Relaxed structures: Ge/Si0.34375Ge0.65625 on Si0.34375Ge0.65625(001)

Each layer is strained to the substrate's lattice, and an alloy is one quasirandom cell.

A superlattice of the two layers (Ge81Si15), relaxed in r2SCAN:
96
Lattice="7.8842 0 0 0 7.8842 0 0 0 33.8173" pbc="T T T"
Ge 7.878 0.017 0.704
Ge 7.883 3.924 0.715
Ge 3.942 3.95 0.735
Ge 3.948 7.875 0.729
Ge 1.965 7.882 2.142
Ge 1.967 3.943 2.15
Ge 5.916 3.943 2.152
Ge 5.919 7.882 2.153
Ge 1.97 1.97 3.571
Ge 5.914 1.971 3.574
Ge 1.967 5.914 3.574
Ge 5.918 5.912 3.577
Ge 0.001 1.97 5
Ge 3.942 1.97 4.998
Ge 0.001 5.914 5.003
Ge 3.942 5.914 4.996
Ge 0 0.001 6.427
Ge 3.942 -0.001 6.424
Ge 0.001 3.942 6.426
Ge 3.942 3.943 6.424
Ge 1.972 0 7.852
Ge 5.913 0 7.852
Ge 1.972 3.942 7.852
Ge 5.913 3.942 7.851
Ge 1.971 1.971 9.277
Ge 5.913 1.971 9.278
Ge 1.971 5.914 9.277
Ge 5.913 5.914 9.278
Ge 0.001 1.971 10.704
Ge 3.942 1.97 10.703
Ge 0.001 5.914 10.705
Ge 3.942 5.914 10.704
Ge 0.002 0.001 12.133
Ge 3.941 0.001 12.131
Ge 0 3.942 12.129
Ge 3.942 3.941 12.127
Ge 1.973 0.002 13.565
Ge 5.912 0.002 13.555
Ge 1.973 3.94 13.553
Ge 5.912 3.94 13.552
Ge 1.973 1.979 14.991
Ge 5.912 1.973 14.982
Ge 1.975 5.906 14.982
Ge 5.91 5.912 14.973
Ge 3.947 1.977 16.418
Ge 7.88 1.979 16.412
Ge 3.947 5.907 16.411
Ge 7.88 5.905 16.396
Ge 7.859 3.95 17.847
Ge 3.944 7.883 17.831
Ge 7.882 7.877 17.811
Ge 3.969 3.944 17.858
Ge 1.96 7.863 19.242
Ge 5.924 7.864 19.249
Ge 1.967 3.963 19.26
Si 5.919 3.963 19.251
Ge 5.947 2 20.639
Si 1.966 5.922 20.627
Si 5.92 5.887 20.605
Ge 1.94 1.961 20.662
Ge 3.948 1.947 22.04
Ge 3.947 5.938 21.974
Ge 7.881 5.909 22
Si 7.88 1.973 22.062
Si 7.856 0.007 23.379
Si 0.024 3.933 23.384
Ge 3.915 3.96 23.405
Si 3.971 7.866 23.399
Ge 1.967 7.857 24.738
Si 5.918 7.856 24.737
Si 1.94 3.97 24.76
Ge 5.944 3.969 24.76
Ge 5.916 1.939 26.121
Ge 1.966 1.999 26.128
Si 1.962 5.889 26.12
Si 5.921 5.942 26.114
Ge 3.945 1.976 27.546
Ge 3.945 5.909 27.482
Ge 7.88 5.915 27.49
Ge 7.879 1.971 27.553
Ge 0.005 7.866 28.936
Ge 3.936 7.869 28.936
Ge 3.974 3.959 28.958
Ge 7.851 3.963 28.954
Ge 1.967 3.971 30.354
Si 5.916 3.972 30.36
Ge 1.966 7.854 30.364
Ge 5.917 7.855 30.354
Ge 5.942 1.998 31.734
Si 1.971 5.909 31.745
Si 5.913 5.889 31.722
Ge 1.942 1.973 31.758
Ge 3.948 1.974 33.142
Si 7.879 1.976 33.145
Ge 3.947 5.909 33.102
Ge 7.879 5.907 33.103
